Relaxed structures from a DFT study of an O vacancy near the interface of SiO2 on Si0.75Ge0.25(001) strained to Si

They can include metastable forms and reference structures, such as a clean host or a free molecule. Learned potentials proposed many of the starting structures, and made any amorphous part.

A reaction's end (FGe20H7O68Si113), relaxed in r2SCAN:
209
Lattice="10.8886 0 0 0 10.8886 0 0.5327 0.1803 30.2467" pbc="T T T"
O 8.34 2.714 0.245
O 2.826 8.202 0.152
Si 4.419 4.126 0.626
Si 1.667 7.107 0.594
Si 3.946 9.325 0.63
Si 1.294 1.295 0.71
Si 9.158 9.115 0.743
Si 7.259 1.572 0.756
Si 9.454 3.787 0.83
Si 7.467 7.387 0.758
Si 2.826 5.42 1.843
Si 5.593 8.209 1.942
Si 2.833 0.045 1.972
Si 5.695 2.78 2.049
Si 8.335 5.532 1.967
Si 0.108 8.21 1.966
Si 8.3 10.857 2.092
Si 0.056 2.616 2.179
Si 4.226 1.412 3.323
Si 1.515 4.077 3.319
Si 4.217 6.779 3.259
Si 1.482 9.558 3.348
Si 7.013 4.156 3.398
Si 9.713 6.813 3.378
Si 6.864 9.557 3.409
Si 9.622 1.284 3.519
Si 2.889 2.766 4.715
Ge 5.546 5.45 4.747
Si 2.883 8.174 4.656
Si 8.309 8.194 4.714
Ge 5.52 0.029 4.79
Si 8.322 2.76 4.782
Ge 0.154 5.417 4.763
Ge 0.133 10.826 4.843
Ge 1.552 6.836 6.137
Ge 6.957 6.845 6.149
Si 4.167 9.503 6.142
Ge 1.53 1.4 6.154
Ge 6.944 1.413 6.181
Si 4.206 4.081 6.166
Si 9.675 4.063 6.182
Si 9.622 9.482 6.199
Si 8.316 5.433 7.524
Si 5.556 8.198 7.535
Si 11.018 8.155 7.539
Si 2.855 10.874 7.533
Si 0.138 2.73 7.564
Si 5.564 2.757 7.561
Si 2.884 5.449 7.553
Si 8.304 10.891 7.557
Si 4.197 1.375 8.876
Si 9.65 1.376 8.93
Si 1.526 4.069 8.906
Si 6.967 4.088 8.911
Si 4.221 6.835 8.924
Si 9.666 6.789 8.888
Si 1.49 9.517 8.897
Si 6.927 9.537 8.906
Si 8.31 8.16 10.226
Si 2.893 2.727 10.277
Si 8.319 2.757 10.312
Ge 5.589 5.439 10.306
Ge 11.018 5.406 10.286
Si 2.863 8.206 10.29
Ge 5.529 10.906 10.286
Ge 11.007 10.861 10.308
Ge 1.553 1.358 11.7
Ge 6.892 1.429 11.706
Si 4.223 4.061 11.697
Si 9.685 4.067 11.736
Ge 1.522 6.802 11.69
Ge 7 6.83 11.713
Si 9.605 9.472 11.655
Si 4.176 9.562 11.713
Si 10.951 8.117 13.032
Si 5.569 8.218 13.019
Si 8.221 10.827 12.975
Si 11.077 2.713 13.077
Si 2.921 5.428 13.071
Si 8.365 5.443 13.126
Si 5.535 2.787 13.177
Si 2.865 10.894 13.178
Si 9.623 1.269 14.234
Si 1.589 4.071 14.449
Si 4.292 6.84 14.387
Si 1.438 9.404 14.38
Si 6.878 9.546 14.427
Si 6.99 4.135 14.505
Si 9.679 6.818 14.539
Si 4.187 1.427 14.597
Si 10.895 10.757 15.612
Si 8.37 2.625 15.664
Si 2.834 8.078 15.729
Si 8.286 8.272 15.799
Ge 11.125 5.412 15.87
Ge 5.784 5.715 15.883
Ge 5.566 10.905 15.926
Si 3.081 3.02 16.003
O 1.029 0.965 16.291
Si 9.994 3.655 16.983
Si 7.261 1.2 17.149
Si 3.918 9.597 17.09
Si 9.401 9.805 17.131
Si 1.905 6.492 17.211
Si 4.373 4.518 17.275
Si 0.711 2.054 17.446
O 2.235 2.684 17.476
Ge 6.917 7.268 17.464
H 2.861 10.445 17.694
O 8.347 10.96 17.694
O 3.131 5.544 17.787
H 3.272 1.927 18.286
O 6.711 2.178 18.336
H 9.498 4.001 18.329
O 10.01 8.973 18.413
O 1.115 7.169 18.468
F 4.07 1.504 18.614
Si 5.311 8.609 18.624
O 11.165 1.246 18.777
Si 6.042 3.575 18.869
O 7.314 4.614 19.075
O 9.548 6.424 19.144
Si 10.622 7.655 19.156
Si 7.939 6.107 19.333
O 5.914 9.88 19.488
O 4.76 7.534 19.75
O 5.451 3.315 20.348
Si 10.823 1.229 20.357
O 9.23 1.099 20.678
O 11.026 8.117 20.653
O 7.724 6.42 20.929
O 0.476 2.617 20.955
Si 5.592 10.417 20.992
O 0.642 10.779 20.954
O 4.664 0.828 21.074
O 3.053 2.859 21.287
Si 4.588 2.409 21.37
Si 4.522 7.67 21.355
O 1.505 4.964 21.635
Si 10.914 9.423 21.601
O 3.002 7.227 21.673
O 6.996 10.807 21.665
Si 1.615 3.341 21.838
O 4.824 9.21 21.768
Si 8.556 0.192 21.855
O 9.332 9.661 21.876
O 5.502 6.706 22.199
Si 7.016 6.172 22.372
Si 2.288 6.06 22.534
O 5.206 2.667 22.846
O 7.029 4.603 22.795
O 0.797 9.166 22.988
O 8.764 0.935 23.267
O 3.437 5.23 23.316
O 1.329 2.888 23.359
O 7.702 7.008 23.58
Si 6.213 3.557 23.737
O 1.334 6.701 23.664
H 1.848 3.267 24.076
Si 0.664 8.079 24.172
O 10.016 7.775 24.475
O 7.186 2.572 24.569
Si 8.081 1.23 24.694
O 5.361 4.404 24.829
Si 3.922 5.129 24.846
Si 8.578 7.25 24.92
O 7.171 10.836 25.142
O 2.776 4.205 25.54
O 4.04 6.59 25.519
O 1.359 8.641 25.498
O 9.295 1.492 25.73
O 8.722 5.847 25.735
O 7.952 8.397 25.888
O 5.432 8.848 25.929
Si 6.873 9.582 26.136
H 2.832 10.618 26.078
O 0.759 2.714 26.382
Si 4.535 7.673 26.62
Si 2.144 9.457 26.651
Si 2.038 3.588 26.84
Si 10.149 2.266 26.854
O 9.361 3.644 27.209
Si 8.969 5.222 27.21
O 3.244 8.411 27.267
O 3.108 2.638 27.588
O 5.289 4.166 27.633
O 6.919 10.197 27.642
O 5.391 6.846 27.731
O 1.627 4.817 27.796
O 1.091 9.978 27.769
O 10.18 6.061 27.921
O 5.368 1.461 27.961
O 7.599 5.388 28.046
O 10.338 1.206 28.075
Si 4.57 2.836 28.243
Si 6.015 5.464 28.309
Si 6.155 0.251 28.714
Si 0.579 5.558 28.776
Si 11.024 10.797 28.784
O 9.925 9.776 29.413
O 1.383 6.756 29.507
O 5.108 10.216 29.539
H 7.716 7.331 29.57
O 7.225 0.958 29.692
O 4.44 3.131 29.832
O 10.921 4.476 29.839
O 5.759 5.389 29.917
H 2.371 2.442 30.001
O 0.972 0.387 30.078

A reaction's end (FGe20H7O68Si113), relaxed in r2SCAN:
209
Lattice="10.8886 0 0 0 10.8886 0 0.5327 0.1803 30.2467" pbc="T T T"
O 8.333 2.703 0.249
O 2.818 8.192 0.161
Si 4.394 4.111 0.638
Si 1.665 7.094 0.605
Si 3.932 9.319 0.641
Si 1.279 1.273 0.714
Si 9.14 9.098 0.737
Si 7.249 1.567 0.767
Si 9.45 3.771 0.837
Si 7.45 7.373 0.754
Si 2.813 5.409 1.856
Si 5.581 8.197 1.942
Si 2.818 0.031 1.979
Si 8.319 5.516 1.959
Si 0.09 8.194 1.961
Si 5.674 2.762 2.052
Si 8.288 10.841 2.09
Si 0.047 2.599 2.184
Si 4.211 1.393 3.327
Si 1.499 4.061 3.323
Si 4.205 6.768 3.263
Si 1.462 9.541 3.345
Si 6.995 4.143 3.392
Si 9.696 6.795 3.371
Si 6.851 9.541 3.408
Si 9.609 1.264 3.518
Si 2.871 2.747 4.712
Ge 5.53 5.434 4.745
Si 2.864 8.16 4.653
Si 8.293 8.172 4.709
Si 8.303 2.742 4.774
Ge 0.132 5.399 4.758
Ge 0.117 10.805 4.842
Ge 5.503 10.898 4.789
Ge 1.514 1.378 6.15
Ge 1.528 6.822 6.127
Ge 6.942 6.823 6.146
Si 4.148 9.485 6.139
Ge 6.925 1.396 6.175
Si 9.654 4.043 6.175
Si 4.184 4.063 6.156
Si 9.605 9.458 6.19
Si 2.857 5.43 7.536
Si 8.295 5.408 7.522
Si 10.997 8.135 7.534
Si 5.536 8.175 7.524
Si 2.837 10.854 7.532
Si 8.285 10.865 7.541
Si 5.538 2.739 7.551
Si 11.004 2.706 7.552
Si 9.629 1.347 8.911
Si 4.178 1.359 8.874
Si 1.499 4.052 8.887
Si 6.937 4.062 8.903
Si 4.194 6.81 8.903
Si 9.643 6.768 8.882
Si 1.471 9.495 8.892
Si 6.909 9.513 8.89
Si 8.283 8.137 10.218
Si 2.869 2.724 10.261
Si 8.28 2.707 10.288
Ge 5.557 5.421 10.29
Ge 10.985 5.373 10.274
Si 2.845 8.176 10.275
Ge 10.985 10.842 10.297
Ge 5.519 10.882 10.27
Si 9.583 9.449 11.64
Ge 1.523 1.363 11.675
Ge 6.882 1.374 11.718
Si 4.209 4.041 11.69
Si 9.622 4.027 11.696
Ge 1.508 6.76 11.665
Ge 6.955 6.816 11.7
Si 4.168 9.535 11.685
Si 11.006 2.692 13.043
Si 10.927 8.076 12.986
Si 5.554 8.218 13.031
Si 8.211 10.773 13.01
Si 2.909 5.408 13.066
Si 8.281 5.379 13.085
Si 2.866 10.895 13.111
Si 5.518 2.748 13.162
Si 9.589 1.251 14.262
Si 1.427 9.426 14.258
Si 1.524 4.041 14.381
Si 9.607 6.758 14.436
Si 4.265 6.853 14.392
Si 6.922 4.099 14.529
Si 6.874 9.498 14.498
Si 4.179 1.388 14.575
Si 10.897 10.687 15.555
Si 8.339 2.609 15.708
Si 2.808 8.184 15.654
Ge 11.05 5.419 15.759
Si 8.258 8.096 15.821
Si 2.97 2.938 15.908
Ge 5.692 5.664 15.926
Ge 5.582 10.93 15.986
O 1.04 0.798 16.341
Si 10.067 3.607 16.906
Si 1.728 6.654 17.035
Si 9.46 9.623 17.048
Si 4.026 4.575 17.125
Si 4.005 9.532 17.122
Si 7.393 1.095 17.248
Si 0.76 1.969 17.424
O 2.263 2.586 17.411
O 2.868 5.645 17.577
Ge 7.016 6.997 17.575
O 8.419 10.77 17.565
F 6.548 3.904 17.779
H 3.093 10.403 17.919
H 9.643 4.018 18.254
H 4.354 3.939 18.403
O 1.138 7.326 18.388
O 9.993 8.962 18.45
Si 5.44 8.477 18.612
O 11.138 1.231 18.772
O 7.256 1.782 18.756
Si 6.931 3.296 19.2
Si 10.724 7.741 19.218
O 9.747 6.451 19.361
O 6.036 9.81 19.408
Si 8.204 5.987 19.563
O 8.05 4.35 19.7
O 4.81 7.519 19.797
O 5.73 3.304 20.252
Si 10.918 1.325 20.365
O 11.212 8.253 20.669
O 4.751 0.899 20.767
O 9.341 1.264 20.774
O 0.667 2.723 20.824
Si 5.685 10.47 20.851
O 7.773 6.526 21.044
O 0.736 10.906 21.029
O 3.262 3.04 21.101
Si 4.745 2.453 21.224
Si 4.577 7.765 21.384
O 1.622 5.059 21.576
Si 10.996 9.534 21.626
O 7.056 10.934 21.55
Si 1.808 3.437 21.707
O 3.054 7.366 21.738
O 4.895 9.329 21.703
Si 8.615 0.264 21.836
O 9.389 9.733 21.785
O 5.536 6.83 22.283
Si 2.335 6.155 22.529
Si 7.029 6.247 22.461
O 5.316 2.62 22.732
O 7.003 4.665 22.839
O 0.783 9.262 23.058
O 1.583 2.88 23.203
O 8.773 0.892 23.306
O 3.467 5.311 23.322
O 1.322 6.756 23.626
Si 6.217 3.54 23.715
O 7.713 7.053 23.681
H 2.001 3.295 23.964
Si 0.679 8.124 24.196
O 10.042 7.809 24.542
O 7.197 2.568 24.552
Si 8.072 1.215 24.714
O 5.299 4.3 24.812
Si 3.915 5.123 24.852
Si 8.61 7.28 25.003
O 7.15 10.832 25.163
O 2.725 4.224 25.504
O 1.417 8.64 25.517
O 4.082 6.553 25.572
O 9.269 1.481 25.765
O 8.745 5.86 25.787
O 5.453 8.823 25.942
O 7.99 8.424 25.975
H 2.869 10.621 26.138
Si 6.876 9.585 26.172
O 0.745 2.695 26.355
Si 4.561 7.66 26.657
Si 2.176 9.452 26.688
Si 2.015 3.585 26.81
Si 10.148 2.253 26.87
O 9.378 3.638 27.236
Si 8.976 5.213 27.254
O 3.271 8.399 27.3
O 3.103 2.649 27.547
O 5.278 4.179 27.64
O 6.897 10.21 27.668
O 1.599 4.802 27.779
O 5.423 6.854 27.776
O 1.104 9.96 27.793
O 5.348 1.472 27.971
O 10.17 6.061 27.975
O 10.358 1.195 28.088
O 7.601 5.355 28.079
Si 4.548 2.849 28.238
Si 6.019 5.456 28.341
Si 6.128 0.264 28.732
Si 0.584 5.538 28.795
Si 11.021 10.775 28.798
O 9.908 9.755 29.404
O 1.404 6.731 29.51
H 7.694 7.326 29.566
O 5.08 10.228 29.551
O 7.205 0.965 29.702
O 4.392 3.145 29.825
O 10.939 4.45 29.856
O 5.757 5.371 29.944
H 2.341 2.396 29.973
O 0.946 0.348 30.112

A reaction's end (FGe20H7O68Si113), relaxed in r2SCAN:
209
Lattice="10.8886 0 0 0 10.8886 0 0.5327 0.1803 30.2467" pbc="T T T"
O 8.342 2.71 0.248
O 2.827 8.2 0.15
Si 4.412 4.125 0.625
Si 1.667 7.106 0.593
Si 3.947 9.323 0.627
Si 1.293 1.29 0.708
Si 9.158 9.11 0.747
Si 7.26 1.567 0.755
Si 9.454 3.785 0.832
Si 7.468 7.383 0.763
Si 2.825 5.42 1.845
Si 5.595 8.209 1.942
Si 2.836 0.043 1.97
Si 5.695 2.777 2.044
Si 8.336 5.529 1.971
Si 0.111 8.209 1.969
Si 8.304 10.856 2.093
Si 0.062 2.618 2.177
Si 4.23 1.409 3.322
Si 1.52 4.077 3.322
Si 4.221 6.778 3.259
Si 1.487 9.556 3.349
Si 7.014 4.152 3.398
Si 9.718 6.81 3.38
Si 6.869 9.555 3.409
Si 9.63 1.283 3.517
Si 2.897 2.765 4.715
Ge 5.552 5.45 4.747
Si 2.891 8.175 4.658
Si 8.316 8.193 4.715
Ge 5.527 0.029 4.789
Si 8.33 2.76 4.782
Ge 0.161 5.417 4.765
Ge 0.141 10.827 4.844
Ge 1.56 6.835 6.138
Ge 6.966 6.843 6.15
Si 4.178 9.504 6.143
Ge 1.541 1.399 6.156
Ge 6.953 1.411 6.18
Si 4.215 4.08 6.166
Si 9.684 4.062 6.183
Si 9.631 9.481 6.199
Si 8.328 5.434 7.526
Si 0.141 8.156 7.539
Si 5.568 8.199 7.535
Si 2.869 10.876 7.537
Si 0.15 2.731 7.566
Si 5.577 2.757 7.56
Si 2.895 5.449 7.554
Si 8.315 10.891 7.557
Si 4.212 1.379 8.881
Si 9.665 1.375 8.929
Si 1.54 4.069 8.909
Si 6.982 4.085 8.91
Si 4.234 6.835 8.923
Si 9.678 6.791 8.89
Si 1.506 9.515 8.896
Si 6.941 9.537 8.908
Si 8.325 8.163 10.231
Si 2.912 2.735 10.284
Si 8.336 2.757 10.313
Ge 5.605 5.439 10.302
Ge 11.032 5.408 10.288
Si 2.877 8.203 10.292
Ge 5.546 10.908 10.288
Ge 11.026 10.862 10.304
Ge 1.569 1.361 11.699
Ge 6.913 1.427 11.71
Si 4.245 4.073 11.705
Si 9.703 4.066 11.738
Ge 1.54 6.797 11.697
Ge 7.014 6.826 11.711
Si 9.63 9.473 11.654
Si 4.19 9.562 11.71
Si 10.971 8.115 13.036
Si 5.581 8.214 13.012
Si 8.256 10.833 12.975
Si 11.101 2.718 13.08
Si 2.938 5.431 13.088
Si 8.382 5.443 13.126
Si 5.562 2.795 13.177
Si 2.883 10.897 13.174
Si 9.647 1.283 14.245
Si 4.296 6.863 14.404
Si 1.448 9.418 14.378
Si 6.919 9.523 14.401
Si 1.629 4.045 14.464
Si 7.015 4.14 14.515
Si 9.7 6.811 14.542
Si 4.214 1.429 14.583
Si 10.915 10.769 15.62
Si 8.415 2.647 15.685
Si 2.849 8.128 15.757
Si 8.301 8.255 15.806
Ge 11.15 5.397 15.859
Ge 5.794 5.723 15.881
Ge 5.622 10.904 15.863
Si 3.101 2.968 16.047
O 1.067 0.94 16.319
Si 10.065 3.636 17.012
Si 7.282 1.193 17.117
Si 3.98 9.664 17.08
Si 9.414 9.802 17.123
Si 4.393 4.492 17.25
Si 1.9 6.513 17.195
Si 0.797 2.034 17.486
O 2.311 2.645 17.51
Ge 6.921 7.257 17.474
H 3.032 10.619 17.718
O 8.358 10.956 17.687
O 3.144 5.555 17.794
O 6.618 2.136 18.279
H 9.56 4.003 18.349
O 10.028 8.957 18.395
O 1.121 7.139 18.487
Si 5.342 8.647 18.614
O 11.181 1.231 18.796
Si 6.039 3.56 18.856
O 7.329 4.573 19.055
O 9.544 6.414 19.146
Si 10.62 7.644 19.16
Si 7.938 6.076 19.331
H 3.389 5.531 19.408
O 5.992 9.891 19.48
O 4.69 7.639 19.735
F 3.788 5.245 20.221
O 5.465 3.224 20.317
Si 10.816 1.248 20.37
O 9.216 1.139 20.674
O 11.007 8.124 20.654
O 4.591 0.822 20.903
O 7.707 6.379 20.922
O 0.464 2.644 20.953
Si 5.589 10.452 20.957
O 0.606 10.792 20.988
Si 4.556 2.381 21.344
O 3.026 2.838 21.335
Si 4.493 7.718 21.353
Si 10.856 9.429 21.601
O 1.47 4.993 21.662
O 2.971 7.329 21.74
O 6.949 10.936 21.664
Si 8.528 0.226 21.837
O 4.844 9.256 21.761
O 9.26 9.668 21.809
Si 1.591 3.368 21.854
O 5.49 6.753 22.174
Si 6.975 6.157 22.359
Si 2.284 6.093 22.534
O 5.211 2.571 22.814
O 6.948 4.585 22.768
O 0.705 9.17 23.003
O 8.787 0.909 23.272
O 3.437 5.25 23.3
O 1.275 2.915 23.37
O 7.68 6.965 23.578
Si 6.178 3.506 23.71
O 1.332 6.712 23.683
H 1.774 3.303 24.095
Si 0.628 8.073 24.182
O 7.184 2.552 24.54
O 9.989 7.733 24.491
Si 8.083 1.215 24.687
O 5.308 4.321 24.811
Si 3.905 5.113 24.83
Si 8.545 7.217 24.922
O 7.172 10.821 25.135
O 2.732 4.223 25.526
O 4.072 6.564 25.515
O 1.316 8.66 25.503
O 9.284 1.488 25.735
O 8.685 5.817 25.745
O 7.92 8.371 25.883
O 5.41 8.853 25.933
Si 6.861 9.573 26.132
H 2.835 10.6 26.086
O 0.748 2.712 26.393
Si 4.531 7.661 26.617
Si 2.132 9.444 26.653
Si 2.03 3.59 26.837
Si 10.139 2.257 26.862
O 9.347 3.631 27.227
Si 8.96 5.209 27.221
O 3.221 8.377 27.251
O 3.117 2.644 27.564
O 5.297 4.171 27.633
O 6.915 10.195 27.636
O 5.395 6.851 27.736
O 1.632 4.81 27.81
O 1.101 9.974 27.787
O 10.181 6.052 27.909
O 5.372 1.464 27.962
O 10.332 1.193 28.079
O 7.602 5.388 28.074
Si 4.572 2.842 28.235
Si 6.015 5.469 28.317
Si 6.156 0.25 28.71
Si 0.577 5.557 28.776
Si 11.02 10.788 28.792
O 9.921 9.763 29.415
O 1.376 6.758 29.509
O 5.107 10.216 29.535
H 7.719 7.33 29.575
O 7.228 0.95 29.691
O 4.43 3.137 29.825
O 10.915 4.48 29.841
O 5.749 5.395 29.923
H 2.367 2.421 29.981
O 0.954 0.381 30.095

A reaction's end (FGe20H7O68Si113), relaxed in r2SCAN:
209
Lattice="10.8886 0 0 0 10.8886 0 0.5327 0.1803 30.2467" pbc="T T T"
O 8.33 2.712 0.244
O 2.818 8.196 0.152
Si 4.409 4.114 0.646
Si 1.664 7.1 0.596
Si 3.936 9.32 0.629
Si 1.284 1.274 0.711
Si 7.453 7.375 0.745
Si 9.141 9.103 0.733
Si 7.251 1.573 0.766
Si 9.451 3.775 0.834
Si 2.813 5.412 1.845
Si 5.581 8.197 1.932
Si 2.825 0.035 1.971
Si 8.322 5.522 1.954
Si 0.092 8.2 1.955
Si 5.682 2.767 2.059
Si 8.288 10.845 2.086
Si 0.045 2.597 2.176
Si 4.212 1.398 3.322
Si 1.497 4.065 3.309
Si 4.203 6.771 3.253
Si 1.464 9.548 3.335
Si 7 4.151 3.391
Si 9.696 6.803 3.364
Si 6.847 9.545 3.398
Si 9.607 1.268 3.513
Si 2.862 8.163 4.642
Si 2.866 2.752 4.699
Ge 0.131 5.402 4.746
Ge 5.527 5.438 4.737
Si 8.288 8.178 4.699
Si 8.303 2.747 4.768
Ge 0.115 10.809 4.833
Ge 5.501 10.901 4.78
Ge 1.509 1.386 6.138
Si 4.176 4.067 6.144
Ge 1.525 6.825 6.115
Ge 6.936 6.832 6.135
Si 4.143 9.49 6.127
Ge 6.92 1.403 6.162
Si 9.652 4.05 6.163
Si 9.597 9.467 6.18
Si 5.527 2.741 7.534
Si 10.998 2.712 7.54
Si 2.852 5.434 7.525
Si 8.29 5.414 7.507
Si 10.99 8.139 7.516
Si 5.528 8.181 7.513
Si 2.828 10.859 7.516
Si 8.274 10.875 7.532
Si 4.172 1.356 8.858
Si 9.617 1.36 8.899
Si 1.492 4.056 8.875
Si 6.92 4.074 8.878
Si 4.186 6.817 8.892
Si 9.639 6.774 8.864
Si 1.458 9.502 8.871
Si 6.898 9.521 8.88
Si 2.864 2.723 10.239
Si 8.278 8.144 10.196
Si 8.257 2.726 10.264
Ge 5.554 5.433 10.277
Ge 10.981 5.384 10.26
Si 2.828 8.182 10.255
Ge 10.968 10.845 10.275
Ge 5.498 10.875 10.267
Ge 1.515 1.357 11.643
Si 9.574 9.449 11.624
Ge 6.868 1.383 11.69
Si 4.196 4.05 11.661
Si 9.591 4.058 11.667
Ge 1.497 6.777 11.657
Ge 6.954 6.836 11.685
Si 4.141 9.522 11.685
Si 10.976 2.697 12.967
Si 2.905 5.418 13.043
Si 10.911 8.082 12.989
Si 5.538 8.206 13.031
Si 8.188 10.773 12.975
Si 5.5 2.756 13.125
Si 8.291 5.433 13.088
Si 2.821 10.873 13.103
Si 9.599 1.24 14.188
Si 1.449 4.073 14.292
Si 1.399 9.397 14.3
Si 4.293 6.809 14.411
Si 4.137 1.393 14.509
Si 6.923 4.114 14.471
Si 9.596 6.818 14.493
Si 6.842 9.522 14.477
Si 8.364 2.634 15.579
Si 10.845 10.699 15.563
Si 2.831 8.142 15.664
Si 2.878 2.955 15.756
Ge 11.065 5.433 15.769
Si 8.218 8.189 15.87
Ge 5.544 10.969 15.935
Ge 5.742 5.607 15.968
O 1.022 0.801 16.312
Si 10.038 3.608 16.858
Si 4.019 4.462 17.017
Si 7.299 1.27 17.122
Si 1.802 6.594 17.074
Si 3.996 9.555 17.098
Si 9.35 9.786 17.116
O 2.213 2.646 17.292
Si 0.737 1.983 17.383
O 2.942 5.564 17.634
Ge 7.006 7.026 17.608
O 8.334 10.986 17.659
H 3.055 10.413 17.874
H 4.363 3.471 18.046
H 9.565 4.005 18.188
O 6.883 2.313 18.336
O 1.148 7.358 18.354
O 9.975 9.055 18.455
Si 5.388 8.505 18.63
O 11.189 1.244 18.756
F 5.768 4.712 19.086
Si 10.733 7.81 19.179
O 9.765 6.513 19.316
Si 6.764 3.503 19.414
O 5.94 9.842 19.45
O 8.119 4.367 19.617
Si 8.242 6.014 19.56
O 4.73 7.546 19.791
Si 11.01 1.329 20.355
O 11.223 8.293 20.64
O 6.135 2.881 20.734
O 9.429 1.295 20.773
O 0.839 2.693 20.797
Si 5.718 10.39 20.966
O 0.815 10.906 21.025
O 4.695 0.747 21.115
O 3.458 3.053 21.141
O 7.859 6.457 21.089
Si 4.615 7.674 21.402
Si 4.838 2.311 21.512
O 7.144 10.909 21.489
O 1.727 5.016 21.58
Si 11.059 9.55 21.64
Si 1.964 3.402 21.703
Si 8.673 0.319 21.842
O 3.087 7.356 21.811
O 5.09 9.168 21.83
O 9.471 9.801 21.868
O 5.542 6.612 22.18
Si 7.055 6.147 22.47
Si 2.371 6.122 22.569
O 7.054 4.575 22.902
O 5.225 2.571 23.066
O 0.864 9.223 23.054
O 1.728 2.816 23.188
O 8.727 1.015 23.29
O 3.493 5.295 23.388
O 1.302 6.699 23.627
O 7.644 7.021 23.697
Si 6.245 3.545 23.876
H 2.154 3.214 23.954
Si 0.671 8.08 24.182
O 10.005 7.808 24.441
O 7.229 2.597 24.736
Si 8.097 1.229 24.752
O 5.39 4.438 24.922
Si 3.945 5.151 24.919
Si 8.6 7.269 24.977
O 7.193 10.818 25.153
O 1.359 8.555 25.549
O 2.793 4.196 25.552
O 4.027 6.601 25.609
O 9.333 1.433 25.772
O 8.778 5.857 25.765
O 8.005 8.411 25.968
O 5.469 8.832 25.959
H 2.78 10.599 26.023
Si 6.901 9.581 26.172
O 0.763 2.7 26.364
Si 4.553 7.695 26.682
Si 2.134 9.444 26.657
Si 2.034 3.578 26.837
Si 10.169 2.253 26.878
O 9.374 3.631 27.215
Si 8.976 5.208 27.236
O 3.271 8.464 27.308
O 3.092 2.629 27.601
O 5.252 4.183 27.662
O 6.925 10.219 27.664
O 1.606 4.808 27.783
O 5.401 6.865 27.796
O 1.084 9.981 27.767
O 5.359 1.473 27.971
O 7.587 5.36 28.038
O 10.163 6.051 27.974
O 10.37 1.226 28.122
Si 4.549 2.84 28.262
Si 6.011 5.462 28.34
Si 6.141 0.264 28.727
Si 0.582 5.542 28.792
Si 11.025 10.785 28.801
O 9.908 9.767 29.402
O 1.396 6.742 29.504
O 5.093 10.22 29.539
H 7.702 7.323 29.556
O 7.209 0.967 29.704
O 4.413 3.127 29.851
O 10.944 4.453 29.857
O 5.776 5.367 29.948
H 2.336 2.404 29.974
O 0.97 0.332 30.11
